Relaxed structures from a DFT study of CH3O adsorbed on Si-terminated C54-TiSi2(111)

They can include metastable forms and reference structures, such as a clean host or a free molecule. Learned potentials proposed many of the starting structures, and made any amorphous part.

A slab (CH3OSi48Ti24), relaxed in rev-vdW-DF2 with the first 30 atoms held:
77
Lattice="11.8869 0 0 -3.2621 11.4608 0 0 0 25" pbc="T T F"
Si 0.07 2.651 6
Si 6.014 2.651 6
Si 2.945 6.471 6
Si 8.889 6.471 6
Si -0.123 10.292 6
Si 5.82 10.292 6
Si 3.042 1.896 6.934
Si 8.986 1.896 6.934
Si -0.026 5.716 6.934
Si 5.917 5.716 6.934
Si 2.849 9.536 6.934
Si 8.792 9.536 6.934
Ti 5.072 0.384 7.256
Ti 11.016 0.384 7.256
Ti 2.004 4.204 7.256
Ti 7.947 4.204 7.256
Ti -1.065 8.024 7.256
Ti 4.879 8.024 7.256
Ti -0.968 3.448 8.19
Ti 4.975 3.448 8.19
Ti 1.907 7.269 8.19
Ti 7.85 7.269 8.19
Ti -1.162 11.089 8.19
Ti 4.782 11.089 8.19
Si 1.062 1.936 8.512
Si 7.005 1.936 8.512
Si 3.937 5.757 8.512
Si 9.88 5.757 8.512
Si 0.868 9.577 8.512
Si 6.812 9.577 8.512
Si 9.938 1.2 9.448
Si 4.005 1.215 9.454
Si 0.927 5.039 9.451
Si 6.871 5.024 9.46
Si -2.143 8.85 9.455
Si 3.803 8.84 9.455
Si 8.865 3.443 9.722
Si 2.912 3.457 9.739
Si -0.151 7.279 9.718
Si 5.797 7.268 9.729
Si 2.732 11.088 9.733
Si 8.66 11.096 9.72
Si 5.906 2.701 10.549
Si 2.82 6.498 10.548
Si 8.752 6.524 10.535
Si -0.233 10.334 10.543
Si -0.042 2.741 10.588
Si 5.686 10.328 10.555
Ti 1.995 1.187 11.108
Ti 7.955 1.186 11.128
Ti -1.103 5.028 11.07
Ti 4.866 4.997 11.133
Ti 1.804 8.816 11.119
Ti 7.737 8.818 11.125
Ti 4.942 0.432 11.901
Ti 10.872 0.394 11.913
Ti 7.84 4.245 11.901
Ti -1.202 8.075 11.89
Ti 4.741 8.076 11.895
Ti 1.858 4.256 11.957
Si 3.854 2.731 12.213
Si 9.884 2.769 12.228
Si 0.756 6.565 12.224
Si -2.299 10.353 12.212
Si 6.699 6.553 12.253
Si 3.638 10.383 12.26
Si 0.368 2.242 12.925
Si 6.183 2.58 12.91
Si 9.037 6.418 12.892
Si 3.09 6.451 12.909
Si 0.031 10.224 12.909
Si 5.97 10.22 12.926
O 1.06 3.491 13.882
H -0.477 4.746 14.566
C 0.402 4.206 14.954
H 1.127 4.921 15.361
H 0.096 3.49 15.729

A slab (CH3OSi48Ti24), relaxed in rev-vdW-DF2 with the first 30 atoms held:
77
Lattice="11.8869 0 0 -3.2621 11.4608 0 0 0 25" pbc="T T F"
Si 0.07 2.651 6
Si 6.014 2.651 6
Si 2.945 6.471 6
Si 8.889 6.471 6
Si -0.123 10.292 6
Si 5.82 10.292 6
Si 3.042 1.896 6.934
Si 8.986 1.896 6.934
Si -0.026 5.716 6.934
Si 5.917 5.716 6.934
Si 2.849 9.536 6.934
Si 8.792 9.536 6.934
Ti 5.072 0.384 7.256
Ti 11.016 0.384 7.256
Ti 2.004 4.204 7.256
Ti 7.947 4.204 7.256
Ti -1.065 8.024 7.256
Ti 4.879 8.024 7.256
Ti -0.968 3.448 8.19
Ti 4.975 3.448 8.19
Ti 1.907 7.269 8.19
Ti 7.85 7.269 8.19
Ti -1.162 11.089 8.19
Ti 4.782 11.089 8.19
Si 1.062 1.936 8.512
Si 7.005 1.936 8.512
Si 3.937 5.757 8.512
Si 9.88 5.757 8.512
Si 0.868 9.577 8.512
Si 6.812 9.577 8.512
Si 0.929 5.034 9.45
Si 3.992 1.215 9.455
Si 9.938 1.212 9.468
Si 6.858 5.046 9.451
Si -2.142 8.85 9.456
Si 3.8 8.853 9.456
Si 2.929 3.462 9.737
Si -0.147 7.275 9.728
Si 5.79 7.282 9.736
Si 2.716 11.087 9.725
Si 8.671 11.094 9.733
Si 8.831 3.466 9.758
Si -0.013 2.711 10.505
Si 5.91 2.714 10.522
Si 2.829 6.523 10.537
Si 8.768 6.505 10.521
Si -0.248 10.339 10.537
Si 5.701 10.334 10.538
Ti 1.989 1.18 11.123
Ti 7.925 1.17 11.104
Ti -1.059 4.999 11.127
Ti 4.864 4.998 11.136
Ti 1.795 8.825 11.119
Ti 7.741 8.817 11.134
Ti 4.913 0.449 11.885
Ti 10.877 0.437 11.898
Ti 1.85 4.29 11.879
Ti -1.192 8.106 11.882
Ti 4.718 8.096 11.895
Ti 7.792 4.282 11.99
Si 3.747 2.742 12.278
Si 0.726 6.579 12.272
Si 6.648 6.573 12.275
Si -2.33 10.382 12.254
Si 3.604 10.399 12.256
Si 9.724 2.692 12.373
Si 0.195 2.611 12.854
Si 6.045 2.624 12.876
Si 3.06 6.441 12.898
Si 8.971 6.538 12.862
Si 0.007 10.254 12.899
Si 5.94 10.26 12.896
O 8.861 3.312 13.754
H 10.188 4.646 14.691
C 9.428 3.885 14.937
H 9.893 3.085 15.534
H 8.614 4.351 15.511

A slab (CH3OSi48Ti24), relaxed in rev-vdW-DF2 with the first 30 atoms held:
77
Lattice="11.8869 0 0 -3.2621 11.4608 0 0 0 25" pbc="T T F"
Si 0.07 2.651 6
Si 6.014 2.651 6
Si 2.945 6.471 6
Si 8.889 6.471 6
Si -0.123 10.292 6
Si 5.82 10.292 6
Si 3.042 1.896 6.934
Si 8.986 1.896 6.934
Si -0.026 5.716 6.934
Si 5.917 5.716 6.934
Si 2.849 9.536 6.934
Si 8.792 9.536 6.934
Ti 5.072 0.384 7.256
Ti 11.016 0.384 7.256
Ti 2.004 4.204 7.256
Ti 7.947 4.204 7.256
Ti -1.065 8.024 7.256
Ti 4.879 8.024 7.256
Ti -0.968 3.448 8.19
Ti 4.975 3.448 8.19
Ti 1.907 7.269 8.19
Ti 7.85 7.269 8.19
Ti -1.162 11.089 8.19
Ti 4.782 11.089 8.19
Si 1.062 1.936 8.512
Si 7.005 1.936 8.512
Si 3.937 5.757 8.512
Si 9.88 5.757 8.512
Si 0.868 9.577 8.512
Si 6.812 9.577 8.512
Si 0.926 5.02 9.449
Si 3.994 1.209 9.455
Si 9.94 1.199 9.455
Si 6.879 5.036 9.454
Si -2.141 8.845 9.46
Si 3.802 8.859 9.451
Si 8.869 3.448 9.733
Si 2.911 3.456 9.72
Si -0.147 7.263 9.722
Si 5.787 7.277 9.739
Si 2.724 11.099 9.718
Si 8.672 11.088 9.729
Si 5.904 2.694 10.543
Si 8.781 6.521 10.549
Si -0.26 10.344 10.535
Si 5.695 10.318 10.548
Si -0.064 2.687 10.555
Si 2.833 6.562 10.588
Ti 1.987 1.177 11.125
Ti 7.941 1.176 11.119
Ti -1.057 5.006 11.129
Ti 4.869 5.007 11.109
Ti 1.771 8.848 11.07
Ti 7.741 8.817 11.133
Ti 4.935 0.435 11.891
Ti 10.878 0.436 11.895
Ti 1.86 4.214 11.913
Ti 7.817 4.253 11.901
Ti -1.172 8.066 11.901
Ti 4.733 8.077 11.957
Si 3.838 2.713 12.212
Si 0.872 6.59 12.229
Si 6.729 6.551 12.213
Si 3.631 10.386 12.223
Si 9.775 2.743 12.26
Si -2.313 10.373 12.253
Si 0.22 2.58 12.926
Si 6.168 2.583 12.909
Si 3.242 6.063 12.925
Si 9.058 6.4 12.91
Si 0.025 10.238 12.892
Si 5.965 10.272 12.91
O 3.935 7.312 13.883
H 2.417 8.594 14.56
C 3.277 8.028 14.953
H 4.013 8.72 15.38
H 2.942 7.31 15.715

A slab (CH3OSi48Ti24), relaxed in rev-vdW-DF2 with the first 30 atoms held:
77
Lattice="11.8869 0 0 -3.2621 11.4608 0 0 0 25" pbc="T T F"
Si 0.07 2.651 6
Si 6.014 2.651 6
Si 2.945 6.471 6
Si 8.889 6.471 6
Si -0.123 10.292 6
Si 5.82 10.292 6
Si 3.042 1.896 6.934
Si 8.986 1.896 6.934
Si -0.026 5.716 6.934
Si 5.917 5.716 6.934
Si 2.849 9.536 6.934
Si 8.792 9.536 6.934
Ti 5.072 0.384 7.256
Ti 11.016 0.384 7.256
Ti 2.004 4.204 7.256
Ti 7.947 4.204 7.256
Ti -1.065 8.024 7.256
Ti 4.879 8.024 7.256
Ti -0.968 3.448 8.19
Ti 4.975 3.448 8.19
Ti 1.907 7.269 8.19
Ti 7.85 7.269 8.19
Ti -1.162 11.089 8.19
Ti 4.782 11.089 8.19
Si 1.062 1.936 8.512
Si 7.005 1.936 8.512
Si 3.937 5.757 8.512
Si 9.88 5.757 8.512
Si 0.868 9.577 8.512
Si 6.812 9.577 8.512
Si 3.989 1.205 9.453
Si 9.946 1.208 9.461
Si 0.933 5.033 9.459
Si 6.875 5.027 9.461
Si -2.136 8.85 9.452
Si 3.808 8.852 9.462
Si 2.923 3.454 9.733
Si 8.867 3.45 9.737
Si -0.146 7.272 9.728
Si 5.799 7.27 9.736
Si 2.724 11.092 9.735
Si 8.678 11.093 9.726
Si -0.044 2.707 10.539
Si 5.893 2.698 10.538
Si 2.826 6.527 10.542
Si 8.769 6.521 10.542
Si 5.709 10.341 10.54
Si -0.26 10.346 10.588
Ti 1.991 1.19 11.102
Ti 7.943 1.18 11.13
Ti -1.073 5.002 11.132
Ti 4.869 5.003 11.129
Ti 1.798 8.835 11.143
Ti 7.758 8.835 11.131
Ti 4.892 0.41 11.905
Ti 10.912 0.423 11.907
Ti 1.864 4.272 11.901
Ti 7.807 4.256 11.906
Ti -1.207 8.079 11.879
Ti 4.743 8.085 11.902
Si 3.809 2.737 12.259
Si 9.771 2.732 12.252
Si 0.749 6.576 12.26
Si 6.699 6.569 12.26
Si -2.172 10.397 12.273
Si 3.625 10.389 12.26
Si 0.22 2.594 12.899
Si 6.139 2.579 12.893
Si 3.086 6.421 12.901
Si 9.033 6.419 12.903
Si 5.961 10.245 12.898
Si 0.145 10.096 13.137
O 0.387 9.867 14.767
H 0.079 7.913 15.426
H -1.39 8.939 15.389
C -0.306 8.932 15.595
H -0.135 9.216 16.642

A slab (CH3OSi48Ti24), relaxed in rev-vdW-DF2 with the first 30 atoms held:
77
Lattice="11.8869 0 0 -3.2621 11.4608 0 0 0 25" pbc="T T F"
Si 0.07 2.651 6
Si 6.014 2.651 6
Si 2.945 6.471 6
Si 8.889 6.471 6
Si -0.123 10.292 6
Si 5.82 10.292 6
Si 3.042 1.896 6.934
Si 8.986 1.896 6.934
Si -0.026 5.716 6.934
Si 5.917 5.716 6.934
Si 2.849 9.536 6.934
Si 8.792 9.536 6.934
Ti 5.072 0.384 7.256
Ti 11.016 0.384 7.256
Ti 2.004 4.204 7.256
Ti 7.947 4.204 7.256
Ti -1.065 8.024 7.256
Ti 4.879 8.024 7.256
Ti -0.968 3.448 8.19
Ti 4.975 3.448 8.19
Ti 1.907 7.269 8.19
Ti 7.85 7.269 8.19
Ti -1.162 11.089 8.19
Ti 4.782 11.089 8.19
Si 1.062 1.936 8.512
Si 7.005 1.936 8.512
Si 3.937 5.757 8.512
Si 9.88 5.757 8.512
Si 0.868 9.577 8.512
Si 6.812 9.577 8.512
Si -2.153 8.869 9.45
Si 3.806 8.855 9.449
Si 3.994 1.208 9.457
Si 9.937 1.212 9.456
Si 0.93 5.033 9.469
Si 6.867 5.034 9.452
Si 8.855 3.445 9.724
Si 2.919 3.454 9.734
Si -0.187 7.282 9.749
Si 5.803 7.281 9.736
Si 2.727 11.096 9.726
Si 8.666 11.103 9.739
Si -0.05 2.695 10.538
Si 5.89 2.697 10.535
Si 2.87 6.539 10.512
Si 8.778 6.528 10.518
Si -0.245 10.322 10.528
Si 5.707 10.344 10.54
Ti 1.989 1.177 11.133
Ti 7.933 1.185 11.118
Ti -1.088 4.991 11.098
Ti 4.867 4.998 11.117
Ti 1.823 8.826 11.119
Ti 7.746 8.818 11.14
Ti 4.948 0.463 11.883
Ti 10.854 0.457 11.897
Ti 1.864 4.264 11.904
Ti 7.788 4.27 11.879
Ti 4.726 8.107 11.882
Ti -1.228 8.093 11.985
Si 3.805 2.738 12.253
Si 9.744 2.762 12.257
Si 0.748 6.547 12.32
Si 6.626 6.559 12.281
Si -2.363 10.393 12.28
Si 3.61 10.4 12.269
Si 0.196 2.614 12.896
Si 6.143 2.616 12.897
Si 3.114 6.394 12.864
Si 8.926 6.443 12.868
Si 5.943 10.257 12.901
Si -0.053 10.379 12.875
O 0.014 7.349 13.693
H -0.869 5.75 14.73
C -0.34 6.7 14.922
H 0.579 6.496 15.494
H -0.993 7.377 15.489
